Relaxed structures from a DFT study of Al substituting for Sc at the coincidence interface of Al3Sc(111) with two sheets of graphene

They can include metastable forms and reference structures, such as a clean host or a free molecule. Learned potentials proposed many of the starting structures, and made any amorphous part.

A periodic cell (81 Al and 27 Sc atoms), relaxed in r2SCAN+rVV10:
108
Lattice="12.2402 0 0 0 12.2402 0 0 0 12.2402" pbc="T T T"
Sc 4.078 0 0
Sc 8.16 0 0
Al 2.039 2.041 0.001
Al 10.2 2.04 0.001
Sc 0 4.081 0.001
Sc 4.08 4.08 -0.001
Sc 8.159 4.081 0.001
Al 2.04 6.119 0.001
Al 6.121 6.119 0.002
Al 10.2 6.12 0.001
Sc 0 8.161 0
Sc 4.08 8.16 0.001
Sc 8.161 8.16 0
Al 2.038 10.201 0
Al 6.119 10.2 0
Al 10.2 10.201 0
Al 2.038 0.002 2.04
Al 6.119 -0.001 2.039
Al 10.199 0 2.04
Al 0 2.042 2.04
Al 4.079 2.042 2.041
Al 8.159 2.041 2.04
Al 2.04 4.079 2.04
Al 6.119 4.081 2.04
Al 10.2 4.079 2.041
Al -0.001 6.121 2.04
Al 4.08 6.121 2.04
Al 8.159 6.121 2.04
Al 2.04 8.162 2.04
Al 6.12 8.159 2.04
Al 10.2 8.161 2.039
Al 0 10.201 2.04
Al 4.081 10.2 2.04
Al 8.158 10.2 2.04
Sc 4.079 0 4.08
Sc 8.159 0 4.08
Sc 12.239 0.001 4.08
Al 2.038 2.041 4.081
Al 6.119 2.04 4.082
Al 10.2 2.041 4.081
Sc 0 4.081 4.08
Sc 4.078 4.081 4.081
Sc 8.16 4.08 4.081
Al 2.04 6.122 4.08
Al 6.12 6.12 4.08
Al 10.201 6.12 4.08
Sc 0 8.16 4.08
Sc 4.08 8.161 4.08
Sc 8.16 8.161 4.081
Al 2.04 10.203 4.08
Al 6.12 10.199 4.08
Al 10.201 10.201 4.08
Al 2.038 0 6.119
Al 6.119 -0.001 6.119
Al 10.2 0 6.12
Al -0.001 2.041 6.12
Al 4.079 2.04 6.12
Al 8.16 2.041 6.119
Al 2.04 4.08 6.122
Al 6.12 4.08 6.119
Al 10.2 4.08 6.12
Al 0 6.121 6.119
Al 4.08 6.12 6.121
Al 8.159 6.12 6.119
Al 2.04 8.161 6.121
Al 6.12 8.16 6.119
Al 10.201 8.16 6.12
Al 0 10.2 6.12
Al 4.08 10.201 6.121
Al 8.16 10.2 6.121
Sc 0 0.001 8.161
Sc 4.079 0.001 8.16
Sc 8.16 0 8.159
Al 2.04 2.041 8.16
Al 6.12 2.04 8.161
Al 10.199 2.041 8.159
Sc 0 4.081 8.16
Sc 4.08 4.08 8.161
Sc 8.16 4.081 8.16
Al 2.04 6.122 8.161
Al 6.12 6.12 8.16
Al 10.201 6.122 8.16
Sc -0.001 8.161 8.16
Sc 4.08 8.16 8.16
Sc 8.16 8.16 8.16
Al 2.039 10.201 8.161
Al 6.119 10.201 8.161
Al 10.199 10.201 8.161
Al 2.041 0.001 10.199
Al 6.12 0 10.199
Al 10.201 -0.001 10.2
Al 0.001 2.042 10.201
Al 4.081 2.039 10.199
Al 8.158 2.041 10.2
Al 2.039 4.082 10.201
Al 6.121 4.08 10.199
Al 10.2 4.08 10.2
Al -0.001 6.121 10.199
Al 4.08 6.121 10.2
Al 8.161 6.121 10.2
Al 2.04 8.159 10.199
Al 6.12 8.16 10.201
Al 10.201 8.162 10.2
Al 0.001 10.201 10.2
Al 4.08 10.2 10.202
Al 8.16 10.2 10.201
Sc -0.001 0 12.239
Al 6.12 2.04 12.239

A periodic cell (82 Al and 26 Sc atoms), relaxed in r2SCAN+rVV10:
108
Lattice="12.2402 0 0 0 12.2402 0 0 0 12.2402" pbc="T T T"
Al 0.002 0 0.001
Sc 4.112 0.001 0
Sc 8.13 0 0
Al 2.011 2.009 0
Al 6.12 2.047 0
Al 10.233 2.008 -0.001
Sc 0.001 4.112 -0.001
Sc 4.083 4.082 0
Sc 8.16 4.081 0
Al 2.048 6.121 -0.001
Al 6.121 6.121 0
Al 10.194 6.12 0.001
Sc 0.001 8.13 0.001
Sc 4.082 8.16 0
Sc 8.159 8.159 0
Al 2.009 10.233 0.001
Al 6.122 10.194 0
Al 10.231 10.233 0
Al 2.009 0.001 2.006
Al 6.12 0.001 2.046
Al 10.235 -0.001 2.007
Al 0 2.008 2.007
Al 4.079 2.034 2.033
Al 8.165 2.033 2.033
Al 2.035 4.076 2.033
Al 6.122 4.078 2.041
Al 10.209 4.075 2.033
Al 0.001 6.12 2.047
Al 4.08 6.121 2.041
Al 8.161 6.12 2.041
Al 2.034 8.165 2.033
Al 6.122 8.163 2.041
Al 10.207 8.165 2.033
Al 0 10.234 2.008
Al 4.077 10.208 2.034
Al 8.165 10.208 2.034
Sc 0.001 0 4.112
Sc 4.082 0.001 4.08
Sc 8.161 0 4.081
Al 2.035 2.034 4.077
Al 6.121 2.041 4.079
Al 10.208 2.033 4.076
Sc 0.002 4.081 4.081
Sc 4.074 4.073 4.074
Sc 8.168 4.072 4.073
Al 2.041 6.121 4.081
Al 6.121 6.121 4.076
Al 10.201 6.121 4.08
Sc 0.001 8.16 4.08
Sc 4.073 8.168 4.074
Sc 8.168 8.168 4.073
Al 2.035 10.208 4.076
Al 6.121 10.2 4.079
Al 10.207 10.207 4.075
Al 2.047 0 6.122
Al 6.121 0.001 6.12
Al 10.194 0.001 6.119
Al 0.001 2.047 6.12
Al 4.08 2.041 6.121
Al 8.162 2.041 6.12
Al 2.041 4.08 6.12
Al 6.121 4.077 6.121
Al 10.201 4.079 6.12
Al 0.001 6.121 6.12
Al 4.076 6.121 6.12
Al 8.166 6.12 6.12
Al 2.041 8.162 6.121
Al 6.12 8.165 6.12
Al 10.2 8.162 6.12
Al 0.001 10.194 6.121
Al 4.08 10.2 6.121
Al 8.161 10.2 6.12
Sc 0.001 0.001 8.129
Sc 4.081 0.001 8.16
Sc 8.16 0 8.16
Al 2.035 2.034 8.165
Al 6.121 2.041 8.162
Al 10.207 2.034 8.164
Sc 0.001 4.081 8.16
Sc 4.074 4.073 8.167
Sc 8.169 4.073 8.167
Al 2.041 6.121 8.16
Al 6.121 6.121 8.165
Al 10.2 6.121 8.159
Sc 0 8.16 8.159
Sc 4.074 8.169 8.167
Sc 8.168 8.168 8.166
Al 2.033 10.208 8.164
Al 6.121 10.2 8.161
Al 10.207 10.207 8.164
Al 2.007 0.002 10.233
Al 6.122 0 10.194
Al 10.233 0 10.234
Al 0.002 2.007 10.233
Al 4.077 2.034 10.207
Al 8.165 2.033 10.207
Al 2.035 4.076 10.207
Al 6.12 4.078 10.2
Al 10.207 4.076 10.207
Al 0.001 6.121 10.193
Al 4.08 6.121 10.2
Al 8.162 6.12 10.199
Al 2.033 8.166 10.207
Al 6.12 8.163 10.2
Al 10.207 8.165 10.208
Al 0.002 10.234 10.233
Al 4.077 10.208 10.207
Al 8.163 10.207 10.207

A periodic cell (54 Al, 64 C and 18 Sc atoms), relaxed in r2SCAN+rVV10 with the first 44 atoms held:
136
Lattice="8.6554 4.9972 0 -8.6554 4.9972 0 0 0 22.6063" pbc="T T T"
C -0.731 1.244 16.466
C 2.155 1.244 16.472
C -2.894 2.493 16.453
C -0.009 2.493 16.47
C 1.433 2.492 16.475
C 4.319 2.493 16.47
C -5.058 3.742 16.466
C -2.173 3.742 16.467
C -0.73 3.742 16.472
C 2.155 3.742 16.477
C 3.598 3.743 16.466
C 6.482 3.743 16.467
C -7.221 4.992 16.475
C -4.337 4.992 16.477
C -2.894 4.992 16.479
C -0.01 4.992 16.477
C 1.433 4.992 16.479
C 4.319 4.992 16.453
C 5.761 4.992 16.453
C 8.646 4.992 16.477
C -5.059 6.242 16.475
C -2.172 6.242 16.477
C -0.73 6.241 16.475
C 2.155 6.242 16.467
C 3.598 6.241 16.453
C 6.482 6.241 16.453
C -2.894 7.49 16.472
C -0.009 7.489 16.477
C 1.434 7.49 16.472
C 4.319 7.49 16.453
C -0.731 8.739 16.479
C 2.155 8.739 16.47
Al -2.2 2.061 20.087
Al 0.738 2.064 20.078
Al -6.503 4.604 20.078
Al -0.728 4.604 20.079
Al 5.04 4.607 20.087
Al -5.082 7.057 20.078
Al -2.149 7.057 20.079
Al 0.686 7.061 20.079
Al 3.625 7.058 20.087
Sc -3.615 4.575 20.22
Sc 2.155 4.575 20.22
Sc 7.925 4.575 20.22
Al -0.735 1.254 2.307
Sc 2.15 1.254 2.302
Al -5.062 3.754 2.309
Al -2.18 3.754 2.307
Al 0.709 3.754 2.308
Al 3.59 3.754 2.307
Al 6.478 3.754 2.308
Al -3.62 6.251 2.307
Sc -0.735 6.251 2.302
Al 2.15 6.252 2.307
Sc 5.036 6.251 2.302
Al 0.705 8.752 2.307
Al -2.18 2.091 4.667
Al 0.709 2.09 4.668
Al 3.59 2.091 4.667
Al -6.507 4.591 4.668
Sc -3.622 4.59 4.673
Al -0.737 4.59 4.668
Sc 2.148 4.59 4.673
Al 5.034 4.59 4.668
Sc 7.918 4.59 4.673
Al -2.176 7.087 4.668
Al 0.705 7.088 4.667
Al 3.594 7.087 4.668
Sc -0.739 2.929 7.002
Sc 5.032 2.928 7.002
Sc 2.146 7.926 7.001
Al 0.682 0.416 7.063
Al -3.624 2.957 7.063
Al 2.147 2.957 7.063
Al -5.046 5.415 7.064
Al -2.204 5.413 7.065
Al 0.725 5.415 7.064
Al 3.567 5.414 7.064
Al 6.495 5.415 7.064
Al -0.739 7.954 7.063
Sc 2.144 1.27 9.361
Sc -0.741 6.267 9.361
Sc 5.029 6.267 9.361
Al -0.742 1.239 9.496
Al -5.042 3.781 9.496
Al -2.209 3.782 9.505
Al 0.728 3.782 9.505
Al 3.559 3.781 9.496
Al 6.498 3.782 9.502
Al -3.626 6.238 9.506
Al 2.145 6.238 9.501
Al 0.676 8.78 9.499
C 0.142 0.198 13.13
C -2.02 1.448 13.116
C 0.863 1.448 13.117
C 2.307 1.448 13.111
C -4.186 2.699 13.116
C -1.299 2.697 13.121
C 0.142 2.698 13.123
C 3.029 2.698 13.117
C 4.471 2.698 13.123
C -6.349 3.946 13.13
C -3.463 3.947 13.123
C -2.021 3.947 13.124
C 0.864 3.947 13.128
C 2.306 3.947 13.127
C 5.192 3.946 13.123
C 6.635 3.947 13.132
C -5.627 5.195 13.118
C -4.185 5.196 13.124
C -1.299 5.196 13.132
C 0.143 5.196 13.137
C 3.027 5.196 13.126
C 4.47 5.195 13.115
C 7.356 5.195 13.128
C -3.463 6.445 13.126
C -2.021 6.446 13.134
C 0.864 6.445 13.142
C 2.306 6.445 13.133
C 5.192 6.445 13.107
C -1.299 7.694 13.14
C 0.143 7.695 13.144
C 3.027 7.694 13.127
C 0.864 8.944 13.137
Al 0.732 0.431 22.517
Al -3.618 2.888 22.519
Al 2.152 2.887 22.518
Al -5.081 5.427 22.517
Al -2.153 5.428 22.518
Al 0.689 5.427 22.518
Al 3.617 5.428 22.518
Al 6.46 5.427 22.519
Al -0.733 7.884 22.518
Sc -0.732 2.916 22.58
Sc 5.038 2.916 22.58
Sc 2.152 7.913 22.58

A periodic cell (55 Al, 64 C and 17 Sc atoms), relaxed in r2SCAN+rVV10 with the first 44 atoms held:
136
Lattice="8.6554 4.9972 0 -8.6554 4.9972 0 0 0 22.6063" pbc="T T T"
C -0.731 1.244 16.466
C 2.155 1.244 16.472
C -2.894 2.493 16.453
C -0.009 2.493 16.47
C 1.433 2.492 16.475
C 4.319 2.493 16.47
C -5.058 3.741 16.466
C -2.172 3.741 16.467
C -0.73 3.742 16.472
C 2.155 3.742 16.477
C 3.598 3.743 16.466
C 6.482 3.743 16.467
C -7.221 4.992 16.475
C -4.337 4.991 16.477
C -2.893 4.991 16.479
C -0.01 4.992 16.477
C 1.433 4.992 16.479
C 4.319 4.992 16.453
C 5.761 4.992 16.453
C 8.646 4.992 16.477
C -5.058 6.242 16.475
C -2.172 6.242 16.477
C -0.73 6.241 16.475
C 2.155 6.242 16.467
C 3.598 6.241 16.453
C 6.482 6.241 16.453
C -2.894 7.49 16.472
C -0.008 7.489 16.477
C 1.434 7.49 16.472
C 4.319 7.49 16.453
C -0.73 8.739 16.479
C 2.155 8.739 16.47
Al -2.2 2.061 20.087
Al 0.738 2.064 20.078
Al -6.503 4.604 20.078
Al -0.728 4.604 20.079
Al 5.04 4.607 20.087
Al -5.081 7.057 20.078
Al -2.149 7.057 20.079
Al 0.686 7.061 20.079
Al 3.625 7.058 20.087
Sc -3.615 4.575 20.22
Sc 2.155 4.575 20.22
Sc 7.925 4.575 20.22
Al -0.735 1.253 2.307
Sc 2.151 1.254 2.301
Al -5.06 3.755 2.308
Al -2.181 3.755 2.307
Al 0.711 3.755 2.304
Al 3.589 3.754 2.307
Al 6.479 3.753 2.309
Al -3.62 6.249 2.304
Sc -0.734 6.251 2.303
Al 2.15 6.25 2.307
Sc 5.036 6.251 2.326
Al 0.703 8.752 2.302
Al -2.178 2.091 4.686
Al 0.712 2.088 4.663
Al 3.589 2.089 4.662
Al -6.506 4.594 4.663
Sc -3.621 4.585 4.676
Al -0.735 4.593 4.663
Sc 2.151 4.593 4.674
Al 5.034 4.588 4.688
Sc 7.916 4.592 4.673
Al -2.174 7.086 4.663
Al 0.702 7.086 4.662
Al 3.593 7.087 4.686
Sc -0.689 2.955 6.986
Sc -3.622 7.869 6.989
Sc 2.099 7.952 6.984
Al 0.675 0.432 7.056
Al -3.621 2.918 7.13
Al 2.167 2.953 7.057
Al -5.056 5.398 7.057
Al -2.19 5.396 7.059
Al 0.736 5.431 7.058
Al 3.595 5.432 7.129
Al 6.467 5.43 7.128
Al -0.757 7.952 7.057
Al -0.772 1.254 9.448
Sc 2.147 1.268 9.368
Al -5.043 3.743 9.449
Al 3.594 3.797 9.448
Sc -0.74 6.266 9.367
Al -2.203 3.744 9.454
Al 0.757 3.797 9.507
Al 6.468 3.801 9.451
Al -3.626 6.205 9.511
Al 2.181 6.252 9.45
Al 0.651 8.797 9.503
Al 5.034 6.261 9.575
C 0.038 0.033 13.125
C -2.125 1.282 13.121
C 0.758 1.282 13.116
C 2.202 1.283 13.108
C -4.29 2.533 13.121
C -1.404 2.532 13.123
C 0.038 2.532 13.122
C 2.924 2.533 13.116
C 4.366 2.532 13.123
C -6.454 3.781 13.124
C -3.568 3.781 13.123
C -2.126 3.781 13.125
C 0.76 3.781 13.126
C 2.202 3.781 13.125
C 5.087 3.781 13.123
C 6.529 3.781 13.126
C -5.731 5.029 13.116
C -4.289 5.03 13.124
C -1.404 5.03 13.132
C 0.038 5.031 13.133
C 2.923 5.03 13.125
C 4.365 5.03 13.121
C 7.251 5.03 13.125
C -3.568 6.279 13.124
C -2.126 6.28 13.131
C 0.759 6.279 13.134
C 2.202 6.28 13.127
C 5.087 6.279 13.117
C -1.404 7.529 13.132
C 0.038 7.529 13.134
C 2.923 7.529 13.124
C 0.76 8.778 13.127
Al 0.731 0.432 22.517
Al -3.618 2.889 22.524
Al 2.153 2.887 22.52
Al -5.08 5.426 22.518
Al -2.154 5.428 22.518
Al 0.69 5.427 22.518
Al 3.617 5.428 22.523
Al 6.46 5.427 22.523
Al -0.734 7.885 22.519
Sc -0.731 2.917 22.578
Sc 5.037 2.914 22.579
Sc 2.152 7.915 22.577

A periodic cell (55 Al, 64 C and 17 Sc atoms), relaxed in r2SCAN+rVV10 with the first 44 atoms held:
136
Lattice="8.6554 4.9972 0 -8.6554 4.9972 0 0 0 22.6063" pbc="T T T"
C -0.731 1.244 16.466
C 2.155 1.244 16.472
C -2.894 2.493 16.453
C -0.009 2.493 16.47
C 1.433 2.492 16.475
C 4.319 2.493 16.47
C -5.058 3.741 16.466
C -2.172 3.741 16.467
C -0.73 3.742 16.472
C 2.155 3.742 16.477
C 3.598 3.743 16.466
C 6.482 3.743 16.467
C -7.221 4.992 16.475
C -4.337 4.991 16.477
C -2.893 4.991 16.479
C -0.01 4.992 16.477
C 1.433 4.992 16.479
C 4.319 4.992 16.453
C 5.761 4.992 16.453
C 8.646 4.992 16.477
C -5.058 6.242 16.475
C -2.172 6.242 16.477
C -0.73 6.241 16.475
C 2.155 6.242 16.467
C 3.598 6.241 16.453
C 6.482 6.241 16.453
C -2.894 7.49 16.472
C -0.008 7.489 16.477
C 1.434 7.49 16.472
C 4.319 7.49 16.453
C -0.73 8.739 16.479
C 2.155 8.739 16.47
Al -2.2 2.061 20.087
Al 0.738 2.064 20.078
Al -6.503 4.604 20.078
Al -0.728 4.604 20.079
Al 5.04 4.607 20.087
Al -5.081 7.057 20.078
Al -2.149 7.057 20.079
Al 0.686 7.061 20.079
Al 3.625 7.058 20.087
Sc -3.615 4.575 20.22
Sc 2.155 4.575 20.22
Sc 7.925 4.575 20.22
Al -0.734 1.253 2.307
Sc 2.151 1.254 2.326
Al -5.062 3.754 2.309
Al -2.182 3.755 2.303
Al 0.711 3.755 2.308
Al 3.59 3.755 2.308
Al 6.481 3.755 2.305
Al -3.62 6.25 2.307
Al 2.151 6.25 2.305
Sc -0.734 6.251 2.302
Sc 5.036 6.251 2.303
Al 0.704 8.752 2.307
Al -2.182 2.089 4.662
Al 0.709 2.09 4.686
Al 3.593 2.091 4.686
Al -6.506 4.588 4.688
Sc -3.624 4.592 4.674
Al -0.735 4.595 4.664
Sc 2.149 4.585 4.676
Al 5.035 4.593 4.663
Sc 7.922 4.593 4.674
Al -2.173 7.085 4.664
Al 0.705 7.087 4.662
Al 3.597 7.086 4.663
Sc -0.785 2.955 6.985
Sc 5.082 2.954 6.987
Sc 2.149 7.87 6.989
Al 0.712 0.435 7.13
Al 2.149 2.918 7.131
Al -3.641 2.955 7.056
Al -5.073 5.431 7.129
Al -2.21 5.429 7.058
Al 0.716 5.398 7.059
Al 3.582 5.397 7.058
Al 6.506 5.431 7.057
Al -0.717 7.952 7.059
Al -0.705 1.255 9.444
Al 3.568 3.744 9.448
Al -5.07 3.8 9.445
Sc -0.737 6.266 9.368
Sc 5.032 6.266 9.368
Al 0.728 3.744 9.458
Al -2.233 3.8 9.506
Al 6.529 3.799 9.506
Al 2.147 6.205 9.509
Al -3.655 6.252 9.457
Al 0.711 8.797 9.456
Al 2.151 1.265 9.578
C 0.043 0.113 13.127
C -2.119 1.362 13.115
C 0.764 1.362 13.123
C 2.207 1.363 13.121
C -4.285 2.613 13.115
C -1.399 2.612 13.121
C 0.043 2.612 13.124
C 2.929 2.612 13.123
C 4.371 2.612 13.124
C -6.448 3.861 13.126
C -3.563 3.861 13.123
C -2.121 3.861 13.124
C 0.765 3.861 13.126
C 2.207 3.861 13.126
C 5.093 3.861 13.122
C 6.535 3.861 13.127
C -5.726 5.11 13.123
C -4.284 5.11 13.125
C -1.399 5.11 13.13
C 0.043 5.111 13.133
C 2.928 5.11 13.124
C 4.37 5.109 13.114
C 7.257 5.11 13.125
C -3.563 6.359 13.126
C -2.121 6.36 13.132
C 0.765 6.36 13.134
C 2.207 6.36 13.127
C 5.093 6.36 13.105
C -1.399 7.609 13.134
C 0.043 7.609 13.136
C 2.928 7.609 13.123
C 0.765 8.858 13.13
Al 0.733 0.431 22.522
Al -3.618 2.888 22.52
Al 2.152 2.889 22.523
Al -5.081 5.427 22.523
Al -2.154 5.429 22.517
Al 0.691 5.426 22.519
Al 3.616 5.428 22.519
Al 6.461 5.427 22.519
Al -0.732 7.885 22.52
Sc -0.733 2.918 22.578
Sc 5.039 2.916 22.578
Sc 2.152 7.912 22.579

A periodic cell (55 Al, 64 C and 17 Sc atoms), relaxed in r2SCAN+rVV10 with the first 44 atoms held:
136
Lattice="8.6554 4.9972 0 -8.6554 4.9972 0 0 0 22.6063" pbc="T T T"
C -0.731 1.244 16.466
C 2.155 1.244 16.472
C -2.894 2.493 16.453
C -0.009 2.493 16.47
C 1.433 2.492 16.475
C 4.319 2.493 16.47
C -5.058 3.741 16.466
C -2.172 3.741 16.467
C -0.73 3.742 16.472
C 2.155 3.742 16.477
C 3.598 3.743 16.466
C 6.482 3.743 16.467
C -7.221 4.992 16.475
C -4.337 4.991 16.477
C -2.893 4.991 16.479
C -0.01 4.992 16.477
C 1.433 4.992 16.479
C 4.319 4.992 16.453
C 5.761 4.992 16.453
C 8.646 4.992 16.477
C -5.058 6.242 16.475
C -2.172 6.242 16.477
C -0.73 6.241 16.475
C 2.155 6.242 16.467
C 3.598 6.241 16.453
C 6.482 6.241 16.453
C -2.894 7.49 16.472
C -0.008 7.489 16.477
C 1.434 7.49 16.472
C 4.319 7.49 16.453
C -0.73 8.739 16.479
C 2.155 8.739 16.47
Al -2.2 2.061 20.087
Al 0.738 2.064 20.078
Al -6.503 4.604 20.078
Al -0.728 4.604 20.079
Al 5.04 4.607 20.087
Al -5.081 7.057 20.078
Al -2.149 7.057 20.079
Al 0.686 7.061 20.079
Al 3.625 7.058 20.087
Sc -3.615 4.575 20.22
Sc 2.155 4.575 20.22
Sc 7.925 4.575 20.22
Al -0.735 1.251 2.303
Sc 2.15 1.253 2.3
Al -5.061 3.753 2.302
Al -2.182 3.753 2.305
Al 0.708 3.753 2.307
Al 3.587 3.753 2.3
Al 6.48 3.753 2.306
Al -3.62 6.249 2.304
Sc -0.735 6.25 2.324
Al 2.15 6.249 2.305
Sc 5.035 6.25 2.3
Al 0.703 8.752 2.305
Al -2.182 2.088 4.66
Al 0.71 2.087 4.66
Al 3.586 2.087 4.659
Al -6.507 4.592 4.66
Sc -3.62 4.591 4.671
Al -0.737 4.586 4.685
Sc 2.145 4.59 4.671
Al 5.033 4.592 4.661
Sc 7.918 4.584 4.672
Al -2.178 7.085 4.683
Al 0.706 7.086 4.682
Al 3.596 7.083 4.66
Sc -0.738 2.87 6.986
Sc 4.983 2.952 6.98
Sc 2.194 7.949 6.982
Al -3.605 2.951 7.055
Al 2.127 2.952 7.053
Al -7.961 5.394 7.053
Al -5.036 5.429 7.053
Al -2.177 5.429 7.124
Al 0.697 5.427 7.122
Al 3.558 5.427 7.053
Al 6.483 5.395 7.053
Al -0.738 7.914 7.123
Sc 2.143 1.265 9.364
Al 0.696 3.798 9.448
Al -3.593 6.25 9.446
Al 2.112 6.249 9.448
Sc 5.03 6.262 9.365
Al -2.158 8.736 9.447
Al 0.679 8.737 9.444
Al -0.742 1.2 9.497
Al -5.014 3.794 9.496
Al -2.177 3.794 9.452
Al 3.531 3.796 9.493
Al -0.739 6.255 9.554
C 0.028 0.175 13.123
C -2.134 1.425 13.107
C 0.749 1.425 13.109
C 2.192 1.425 13.101
C -4.3 2.676 13.107
C -1.413 2.674 13.115
C 0.028 2.675 13.116
C 2.914 2.675 13.108
C 4.357 2.675 13.117
C -6.464 3.923 13.12
C -3.578 3.924 13.117
C -2.136 3.924 13.12
C 0.75 3.924 13.121
C 2.192 3.924 13.119
C 5.078 3.923 13.117
C 6.52 3.924 13.126
C -5.741 5.172 13.109
C -4.299 5.173 13.118
C -1.414 5.173 13.131
C 0.028 5.173 13.132
C 2.913 5.173 13.118
C 4.355 5.172 13.107
C 7.242 5.172 13.121
C -3.577 6.422 13.123
C -2.135 6.422 13.133
C 0.75 6.422 13.134
C 2.192 6.422 13.124
C 5.078 6.422 13.097
C -1.414 7.671 13.135
C 0.028 7.672 13.136
C 2.913 7.671 13.117
C 0.75 8.92 13.128
Al 0.731 0.43 22.517
Al -3.618 2.887 22.52
Al 2.151 2.886 22.517
Al -5.081 5.426 22.517
Al -2.153 5.427 22.521
Al 0.689 5.426 22.522
Al 3.616 5.428 22.517
Al 6.461 5.425 22.518
Al -0.733 7.885 22.522
Sc -0.733 2.914 22.577
Sc 5.037 2.916 22.576
Sc 2.153 7.913 22.576

A periodic cell (54 Al, 64 C and 18 Sc atoms), relaxed in r2SCAN+rVV10 with the first 44 atoms held:
136
Lattice="8.6554 4.9972 0 -8.6554 4.9972 0 0 0 22.6063" pbc="T T T"
C -0.731 1.244 16.466
C 2.155 1.244 16.472
C -2.894 2.493 16.453
C -0.009 2.493 16.47
C 1.433 2.492 16.475
C 4.319 2.493 16.47
C -5.058 3.741 16.466
C -2.172 3.741 16.467
C -0.73 3.742 16.472
C 2.155 3.742 16.477
C 3.598 3.743 16.466
C 6.482 3.743 16.467
C -7.221 4.992 16.475
C -4.337 4.991 16.477
C -2.893 4.991 16.479
C -0.01 4.992 16.477
C 1.433 4.992 16.479
C 4.319 4.992 16.453
C 5.761 4.992 16.453
C 8.646 4.992 16.477
C -5.058 6.242 16.475
C -2.172 6.242 16.477
C -0.73 6.241 16.475
C 2.155 6.242 16.467
C 3.598 6.241 16.453
C 6.482 6.241 16.453
C -2.894 7.49 16.472
C -0.008 7.489 16.477
C 1.434 7.49 16.472
C 4.319 7.49 16.453
C -0.73 8.739 16.479
C 2.155 8.739 16.47
Al -2.2 2.061 20.087
Al 0.738 2.064 20.078
Al -6.503 4.604 20.078
Al -0.728 4.604 20.079
Al 5.04 4.607 20.087
Al -5.081 7.057 20.078
Al -2.149 7.057 20.079
Al 0.686 7.061 20.079
Al 3.625 7.058 20.087
Sc -3.615 4.575 20.22
Sc 2.155 4.575 20.22
Sc 7.925 4.575 20.22
Al -0.735 1.254 2.308
Sc 2.15 1.254 2.302
Al -5.062 3.754 2.309
Al -2.18 3.754 2.307
Al 0.709 3.754 2.308
Al 3.59 3.754 2.307
Al 6.478 3.753 2.309
Al -3.62 6.251 2.307
Sc -0.735 6.251 2.302
Al 2.15 6.251 2.308
Sc 5.036 6.251 2.303
Al 0.705 8.752 2.307
Al -2.18 2.091 4.667
Al 0.709 2.09 4.668
Al 3.59 2.091 4.667
Al -6.507 4.59 4.668
Sc -3.622 4.59 4.674
Al -0.737 4.59 4.668
Sc 2.148 4.59 4.674
Al 5.034 4.59 4.668
Sc 7.918 4.59 4.674
Al -2.177 7.087 4.669
Al 0.705 7.088 4.667
Al 3.594 7.087 4.669
Sc -0.739 2.929 7.002
Sc 5.032 2.928 7.002
Sc 2.146 7.926 7.002
Al 0.682 0.416 7.064
Al -3.624 2.957 7.063
Al 2.147 2.957 7.063
Al -5.046 5.415 7.064
Al -2.204 5.413 7.065
Al 0.725 5.415 7.065
Al 3.567 5.414 7.064
Al 6.494 5.415 7.064
Al -0.739 7.954 7.063
Sc 2.144 1.27 9.361
Sc -0.741 6.267 9.361
Sc 5.029 6.267 9.361
Al -0.741 1.239 9.497
Al -5.042 3.782 9.496
Al -2.209 3.782 9.504
Al 0.727 3.781 9.505
Al 3.559 3.782 9.495
Al 6.498 3.782 9.504
Al -3.626 6.238 9.506
Al 2.144 6.238 9.503
Al 0.676 8.78 9.502
C 0.053 0.051 13.132
C -2.109 1.3 13.119
C 0.774 1.3 13.121
C 2.217 1.301 13.114
C 4.382 2.55 13.128
C -4.275 2.551 13.119
C -1.389 2.55 13.127
C 0.053 2.55 13.128
C 2.939 2.551 13.121
C -6.438 3.799 13.131
C -3.553 3.799 13.128
C -2.11 3.799 13.132
C 0.775 3.799 13.134
C 2.217 3.8 13.131
C 5.103 3.799 13.127
C 6.545 3.799 13.134
C -5.716 5.047 13.121
C -4.274 5.048 13.13
C -1.389 5.048 13.141
C 0.054 5.049 13.143
C 2.938 5.048 13.13
C 4.38 5.048 13.119
C 7.267 5.048 13.13
C -3.553 6.297 13.133
C -2.11 6.298 13.142
C 0.775 6.298 13.145
C 2.217 6.298 13.136
C 5.103 6.298 13.11
C -1.389 7.547 13.143
C 0.053 7.547 13.145
C 2.938 7.547 13.129
C 0.775 8.796 13.137
Al 0.732 0.431 22.517
Al -3.618 2.888 22.519
Al 2.152 2.887 22.518
Al -5.081 5.427 22.518
Al -2.153 5.428 22.518
Al 0.689 5.427 22.518
Al 3.617 5.428 22.518
Al 6.46 5.427 22.519
Al -0.733 7.884 22.519
Sc -0.732 2.916 22.58
Sc 5.037 2.916 22.58
Sc 2.152 7.913 22.58
